Relaxed structures from a DFT study of Au on Ga's site in GaP (F-43m)

They can include metastable forms and reference structures, such as a clean host or a free molecule. Learned potentials proposed many of the starting structures, and made any amorphous part.

A periodic cell (AuGa107P108, charge -1, net moment 1 μB), relaxed in HSE06:
216
Lattice="0 0 16.3558 0 16.3559 0 -16.3559 0 0" pbc="T T T"
Ga -13.672 2.7 0.038
Ga -8.18 2.722 0
Ga -10.908 5.448 0.005
Ga -0.005 5.444 0.003
Ga -13.631 8.176 0.001
Ga -8.177 8.181 -0.001
Ga -2.727 8.177 -0.001
Ga -16.354 10.908 -0.002
Ga -8.179 13.634 -0.001
Ga -10.923 16.352 0.004
P -9.548 1.361 1.362
P -4.073 1.371 1.352
P -12.272 4.088 1.366
P -6.815 4.088 1.362
P -1.365 4.083 1.364
P -14.994 6.814 1.363
P -9.538 6.815 1.363
P -4.093 6.817 1.363
P -12.263 9.538 1.363
P -6.813 9.547 1.361
P -1.363 9.541 1.361
P -14.984 12.261 1.362
P -9.543 12.27 1.362
P -4.075 12.28 1.353
P -12.29 14.994 1.362
P -6.812 14.997 1.359
P -1.325 14.981 1.376
P -15.003 1.382 1.453
Ga -13.631 0.029 2.74
Ga -8.179 0.001 2.722
Ga -2.689 0.009 2.702
Ga -10.908 2.726 2.73
Ga -5.442 2.721 2.717
Ga -2.722 5.448 2.718
Ga -13.628 5.454 2.731
Ga -8.176 5.45 2.725
Ga -10.9 8.179 2.726
Ga -5.45 8.182 2.723
Ga 0 8.177 2.725
Ga -13.63 10.902 2.724
Ga -8.176 10.912 2.723
Ga -2.721 10.911 2.721
Ga -16.344 13.628 2.728
Ga -10.917 13.64 2.716
Ga -5.44 13.638 2.718
Ga -16.333 2.755 2.752
P -12.248 1.365 4.112
P -6.814 1.365 4.084
P -1.357 1.376 4.093
P -14.988 4.121 4.121
P -9.54 4.091 4.089
P -4.089 4.09 4.087
P -12.262 6.819 4.091
P -6.814 6.818 4.087
P -1.365 6.817 4.089
P -14.991 9.539 4.09
P -9.536 9.545 4.087
P -4.088 9.547 4.084
P -12.267 12.268 4.088
P -6.808 12.274 4.082
P -1.358 12.262 4.094
P -14.985 14.994 4.095
P -9.543 14.993 4.086
P -4.075 15.003 4.077
Ga -16.354 0.002 5.448
Ga -5.446 0.003 5.444
Ga -8.177 2.726 5.45
Ga -5.451 5.453 5.448
Ga -2.727 8.182 5.447
Ga -10.902 10.907 5.449
Ga -5.45 10.909 5.447
Ga -8.176 13.633 5.444
Ga -2.721 13.635 5.445
Ga -10.894 0.003 5.462
Ga -13.626 2.731 5.456
Ga -2.726 2.726 5.452
Ga -10.903 5.451 5.453
Ga -0.001 5.469 5.468
Ga -13.628 8.178 5.453
Ga -8.177 8.18 5.45
Ga -16.354 10.902 5.454
Ga -13.63 13.632 5.454
P -14.992 1.365 6.817
P -9.535 1.366 6.821
P -4.092 1.365 6.816
P -12.264 4.092 6.822
P -6.817 4.092 6.812
P -1.365 4.093 6.818
P -14.99 6.823 6.825
P -9.54 6.817 6.815
P -4.091 6.819 6.811
P -12.263 9.542 6.814
P -6.814 9.544 6.812
P -1.365 9.542 6.814
P -14.991 12.265 6.817
P -9.536 12.269 6.811
P -4.088 12.271 6.809
P -12.263 14.993 6.818
P -6.813 14.995 6.809
P -1.363 14.995 6.815
Ga -13.631 -0.001 8.18
Ga -8.177 0.001 8.175
Ga -2.727 0.001 8.179
Ga -10.906 2.725 8.183
Ga -5.458 2.728 8.177
Ga -0.002 2.726 8.18
Ga -13.631 5.449 8.184
Ga -8.18 5.452 8.179
Ga -2.73 5.455 8.176
Ga -10.905 8.177 8.179
Ga -5.453 8.18 8.176
Ga -0.002 8.181 8.175
Ga -13.628 10.902 8.178
Ga -8.177 10.906 8.176
Ga -2.727 10.909 8.174
Ga -10.9 13.629 8.177
Ga -5.45 13.633 8.174
Ga 0 13.631 8.179
P -12.27 1.362 9.546
P -6.827 1.366 9.536
P -1.366 1.364 9.543
P -14.995 4.087 9.546
P -9.544 4.09 9.544
P -4.096 4.094 9.535
P -12.266 6.813 9.543
P -6.817 6.817 9.539
P -1.367 6.823 9.533
P -14.99 9.53 9.533
P -9.54 9.541 9.539
P -4.091 9.545 9.537
P -12.262 12.264 9.537
P -6.814 12.269 9.538
P -1.365 12.267 9.539
P -14.994 14.993 9.542
P -9.538 14.993 9.54
P -4.093 14.993 9.539
Ga -5.465 0.005 10.893
Ga -13.644 2.713 10.919
Ga -8.188 2.724 10.909
Ga -2.734 2.731 10.901
Ga -10.911 5.446 10.91
Ga -5.458 5.452 10.904
Ga -0.007 5.461 10.895
Ga -13.631 8.172 10.907
Ga -8.18 8.177 10.904
Ga -2.73 8.18 10.901
Ga -10.903 10.902 10.904
Ga -5.451 10.908 10.903
Ga -0.001 10.888 10.887
Ga -13.628 13.624 10.901
Ga -8.176 13.631 10.905
Ga -2.722 13.638 10.908
Ga -10.908 16.351 10.907
Ga -0.004 16.353 10.912
P -4.113 1.367 12.242
P -1.372 4.109 12.247
P -14.988 12.234 12.234
P -15.008 1.358 12.283
P -9.551 1.361 12.274
P -12.275 4.083 12.273
P -6.824 4.09 12.266
P -14.995 6.81 12.269
P -9.544 6.812 12.266
P -4.096 6.821 12.262
P -12.264 9.534 12.264
P -6.817 9.544 12.264
P -1.365 9.538 12.263
P -9.539 12.267 12.265
P -4.089 12.269 12.266
P -12.271 14.99 12.267
P -6.815 14.994 12.268
P -1.365 14.992 12.273
Ga -8.18 0 13.634
Ga -2.725 0.041 13.617
Ga -10.93 2.71 13.646
Ga -5.453 2.73 13.626
Ga -0.045 2.726 13.629
Ga -13.644 5.437 13.643
Ga -8.188 5.447 13.632
Ga -2.734 5.455 13.625
Ga -10.906 8.172 13.631
Ga -5.458 8.179 13.628
Ga -0.002 8.176 13.63
Ga -13.626 10.9 13.625
Ga -8.177 10.906 13.63
Ga -2.725 10.904 13.63
Ga -16.333 13.604 13.6
Ga -10.908 13.626 13.629
Ga -5.442 13.639 13.635
Ga -13.671 16.317 13.655
P -12.302 1.35 15.006
P -6.813 1.363 14.992
P -1.414 1.398 14.958
P -15.008 4.072 14.998
P -9.551 4.082 14.994
P -4.113 4.114 14.989
P -12.27 6.81 14.994
P -6.827 6.82 14.989
P -1.366 6.813 14.992
P -14.992 9.539 14.991
P -9.535 9.535 14.99
P -4.092 9.54 14.991
P -12.248 12.243 14.99
P -6.813 12.272 14.991
P -1.357 12.263 14.98
P -15.002 14.904 14.973
P -9.548 14.994 14.994
P -4.073 15.005 14.985
Au -16.313 0.042 16.314
Ga -2.725 2.739 16.315
Ga -13.631 13.616 16.327
Ga -2.688 13.655 16.347
Ga -5.437 0.003 16.353
Ga -5.465 5.463 16.351
Ga -10.894 10.894 16.353
Ga -5.446 10.913 16.353

A periodic cell (AuGa107P108, charge -2), relaxed in HSE06:
216
Lattice="0 0 16.3558 0 16.3559 0 -16.3559 0 0" pbc="T T T"
Ga -10.892 0.043 0.013
Ga 0 0 0.003
Ga -8.222 2.713 0.013
Ga -2.741 2.713 0.013
Ga -5.465 5.437 0.013
Ga -0.003 5.449 0.001
Ga -13.628 8.18 0.001
Ga -8.178 8.177 0.003
Ga -2.729 8.175 0.001
Ga -10.892 10.918 0.013
Ga 0.002 10.906 0.001
Ga -13.616 13.642 0.013
Ga -8.133 13.641 0.012
Ga -5.464 16.311 0.012
P -9.565 1.387 1.339
P -6.793 14.97 1.339
P -14.99 1.362 1.364
P -4.107 1.36 1.366
P -12.285 4.107 1.364
P -6.818 4.071 1.367
P -1.365 4.088 1.363
P -15 6.821 1.361
P -9.541 6.811 1.364
P -4.091 6.813 1.363
P -12.267 9.542 1.363
P -6.816 9.544 1.363
P -1.358 9.535 1.36
P -4.072 12.249 1.363
P -14.992 12.268 1.362
P -9.539 12.285 1.366
P -12.25 14.995 1.367
P -1.367 14.993 1.363
Ga -13.612 -0.001 2.727
Au -8.181 0.004 2.723
Ga -2.745 0 2.726
Ga -10.892 2.713 2.683
Ga 0 2.723 2.726
Ga -8.178 5.433 2.727
Ga -13.638 5.459 2.721
Ga -2.719 5.46 2.731
Ga -10.902 8.177 2.726
Ga -5.456 8.178 2.726
Ga -0.001 8.178 2.725
Ga -13.638 10.896 2.731
Ga -8.179 10.922 2.726
Ga -2.72 10.897 2.72
Ga -5.466 13.643 2.681
Ga -0.001 13.633 2.726
Ga -5.464 2.714 2.771
Ga -10.893 13.641 2.772
P -12.25 1.359 4.087
P -6.793 1.387 4.112
P -1.367 1.363 4.088
P -14.992 4.088 4.09
P -9.538 4.071 4.087
P -4.071 4.108 4.089
P -12.267 6.813 4.09
P -6.816 6.812 4.089
P -1.357 6.822 4.092
P -15.001 9.534 4.092
P -9.542 9.544 4.089
P -4.091 9.543 4.089
P -12.287 12.248 4.089
P -6.82 12.285 4.085
P -1.366 12.268 4.089
P -14.991 14.993 4.089
P -9.565 14.971 4.111
P -4.108 14.997 4.085
Ga -5.466 0.045 5.439
Ga -0.001 0 5.449
Ga -13.616 2.713 5.439
Ga -8.133 2.714 5.441
Ga -10.892 5.437 5.439
Ga -8.179 8.178 5.449
Ga -5.466 10.919 5.438
Ga -8.224 13.643 5.439
Ga -2.742 13.643 5.439
Ga -10.893 16.31 5.441
Ga -2.731 2.729 5.455
Ga -5.45 5.449 5.455
Ga 0.002 5.45 5.451
Ga -13.628 8.176 5.451
Ga -2.73 8.181 5.451
Ga -10.908 10.908 5.455
Ga -0.004 10.907 5.451
Ga -13.628 13.627 5.455
P -14.992 1.364 6.814
P -9.539 1.36 6.797
P -4.072 1.363 6.833
P -12.264 4.085 6.812
P -6.816 4.108 6.834
P -1.36 4.091 6.817
P -14.993 6.814 6.816
P -9.542 6.813 6.814
P -4.088 6.819 6.817
P -12.27 9.537 6.817
P -6.816 9.543 6.814
P -1.365 9.542 6.816
P -9.542 12.249 6.833
P -14.998 12.265 6.817
P -4.094 12.271 6.811
P -12.287 14.993 6.834
P -6.82 14.997 6.797
P -1.366 14.993 6.814
Ga -8.179 0 8.16
Ga -2.72 0.006 8.185
Ga -10.892 2.713 8.164
Ga -5.45 2.729 8.174
Ga 0.002 2.725 8.176
Ga -13.626 5.447 8.173
Ga -8.174 5.46 8.186
Ga -2.727 5.452 8.178
Ga -10.904 8.176 8.176
Ga -5.454 8.181 8.175
Ga -0.001 8.178 8.176
Ga -13.631 10.904 8.178
Ga -8.185 10.897 8.185
Ga -2.732 10.91 8.172
Ga -10.908 13.627 8.174
Ga -5.466 13.644 8.163
Ga -0.004 13.631 8.175
Ga -13.638 16.351 8.186
P -12.267 1.363 9.54
P -6.816 1.363 9.537
P -1.358 1.366 9.547
P -14.992 4.09 9.54
P -9.542 4.088 9.54
P -4.088 4.091 9.544
P -12.268 6.813 9.54
P -6.813 6.822 9.548
P -1.363 6.816 9.542
P -14.994 9.54 9.542
P -9.544 9.535 9.547
P -4.089 9.542 9.539
P -12.27 12.265 9.544
P -6.816 12.268 9.538
P -1.365 12.266 9.539
P -15.001 14.99 9.548
P -9.542 14.993 9.537
P -4.091 14.993 9.539
Ga -10.902 0 10.904
Ga -5.456 0 10.904
Ga -0.001 0.001 10.904
Ga -13.628 2.725 10.902
Ga -8.178 2.723 10.904
Ga -2.729 2.725 10.906
Ga -10.904 5.449 10.902
Ga -5.454 5.45 10.906
Ga -0.001 5.45 10.904
Ga -13.629 8.178 10.904
Ga -8.18 8.178 10.904
Ga -2.728 8.178 10.904
Ga -10.904 10.906 10.906
Ga -5.454 10.907 10.901
Ga -0.001 10.905 10.904
Ga -13.628 13.631 10.906
Ga -8.179 13.633 10.904
Ga -2.73 13.631 10.901
P -15 1.365 12.261
P -9.541 1.362 12.271
P -4.091 1.364 12.269
P -12.269 4.09 12.265
P -6.815 4.088 12.269
P -1.365 4.09 12.268
P -14.994 6.815 12.267
P -9.544 6.821 12.261
P -4.089 6.814 12.268
P -12.268 9.542 12.268
P -6.813 9.534 12.26
P -1.363 9.54 12.266
P -14.993 12.266 12.268
P -9.542 12.268 12.269
P -4.088 12.265 12.263
P -12.267 14.992 12.269
P -6.816 14.993 12.27
P -1.357 14.99 12.26
Ga -13.638 0.005 13.623
Ga -8.178 -0.001 13.649
Ga -10.907 2.728 13.635
Ga -5.465 2.713 13.645
Ga -0.003 2.725 13.633
Ga -2.732 5.447 13.635
Ga -13.63 5.451 13.631
Ga -8.184 5.459 13.623
Ga -10.904 8.18 13.633
Ga -5.454 8.175 13.632
Ga -0.001 8.178 13.631
Ga -13.626 10.909 13.635
Ga -8.174 10.896 13.622
Ga -2.727 10.904 13.63
Ga -10.892 13.642 13.644
Ga -5.45 13.627 13.633
Ga 0.002 13.631 13.632
Ga -2.719 16.351 13.622
P -12.285 1.362 14.975
P -6.818 1.359 15.01
P -1.365 1.363 14.994
P -14.996 4.09 14.992
P -9.541 4.107 14.975
P -4.093 4.085 14.996
P -12.269 6.817 14.992
P -6.815 6.813 14.994
P -1.365 6.813 14.992
P -14.992 9.542 14.992
P -9.542 9.542 14.994
P -4.088 9.537 14.991
P -6.815 12.248 14.973
P -12.264 12.27 14.996
P -1.36 12.265 14.991
P -14.992 14.992 14.994
P -9.538 14.995 15.011
P -4.071 14.993 14.974
Ga -13.626 2.728 16.354
Ga -10.907 5.447 16.354
Ga -5.45 10.908 16.353
Ga -2.731 13.627 16.353
